Relaxed structures: Si0.34375Ge0.65625/Si0.375Ge0.625 on Si(001)

Each layer is strained to the substrate's lattice, and an alloy is one quasirandom cell.

A superlattice of the two layers (Ge61Si35), relaxed in r2SCAN:
96
Lattice="7.682 0 0 0 7.682 0 0 0 33.9717" pbc="T T T"
Ge 7.65 3.849 0.721
Ge 3.873 3.868 0.716
Ge 3.843 7.655 0.699
Ge 7.678 7.675 0.696
Ge 1.914 7.664 2.145
Ge 1.92 3.858 2.152
Si 5.762 3.869 2.153
Ge 5.767 7.653 2.154
Si 5.768 5.735 3.544
Ge 1.892 1.913 3.592
Ge 5.791 1.949 3.562
Si 1.916 5.767 3.554
Ge 3.844 5.783 4.936
Ge 3.848 1.897 5
Si 7.676 1.923 5.017
Ge 7.681 5.757 4.959
Si 7.655 0.007 6.365
Si 0.024 3.832 6.372
Ge 3.815 3.858 6.396
Si 3.87 7.663 6.387
Si 1.889 3.868 7.778
Ge 5.794 3.868 7.78
Ge 1.917 7.655 7.755
Si 5.767 7.652 7.755
Ge 1.916 1.947 9.172
Ge 5.765 1.887 9.167
Si 1.912 5.738 9.168
Si 5.77 5.789 9.165
Ge 3.843 1.926 10.62
Ge 7.68 1.921 10.627
Ge 3.843 5.757 10.561
Ge 7.679 5.762 10.569
Ge 0.006 7.665 12.041
Ge 3.836 7.669 12.041
Ge 3.872 3.856 12.066
Ge 7.652 3.86 12.06
Ge 1.917 3.87 13.496
Si 5.766 3.868 13.494
Ge 1.917 7.652 13.498
Ge 5.766 7.657 13.487
Ge 1.89 1.918 14.925
Ge 5.793 1.947 14.902
Si 5.764 5.74 14.877
Si 1.92 5.764 14.916
Ge 3.845 1.919 16.341
Ge 3.856 5.763 16.296
Ge 7.669 5.762 16.298
Si 7.678 1.921 16.353
Si 7.654 0.009 17.711
Si -0.001 3.833 17.694
Si 3.844 3.852 17.704
Si 3.871 7.671 17.723
Si 5.764 0.013 19.098
Ge 5.763 3.824 19.094
Ge 1.921 3.876 19.089
Ge 1.92 7.648 19.094
Ge 1.919 1.926 20.509
Si 5.762 1.897 20.482
Si 1.941 5.756 20.535
Ge 5.74 5.785 20.521
Ge 3.875 1.922 21.912
Ge 7.646 1.922 21.921
Ge 0.025 5.759 21.935
Si 3.818 5.759 21.921
Ge 3.834 7.659 23.335
Ge 0.006 0.005 23.376
Ge 7.656 3.836 23.396
Ge 3.865 3.864 23.355
Ge 1.934 0.029 24.819
Ge 1.933 3.814 24.819
Si 5.747 3.848 24.794
Ge 5.748 7.675 24.792
Si 1.949 1.918 26.244
Ge 5.73 1.947 26.213
Ge 5.734 5.735 26.22
Ge 1.946 5.766 26.25
Ge 0.021 1.92 27.639
Si 3.82 1.92 27.636
Si 3.852 5.763 27.66
Ge 7.669 5.763 27.665
Si 3.865 0.006 29.005
Si 0.003 3.839 29.039
Si 3.838 3.837 28.987
Si 7.657 0.003 29.056
Si 5.747 0.026 30.407
Ge 5.747 3.813 30.403
Ge 1.935 3.871 30.412
Ge 1.934 7.653 30.416
Ge 1.927 1.926 31.837
Si 5.752 1.897 31.807
Ge 5.724 5.786 31.815
Si 1.957 5.757 31.852
Ge 7.644 1.924 33.235
Ge 0.016 5.758 33.217
Si 3.827 5.76 33.246
Ge 3.876 1.922 33.25
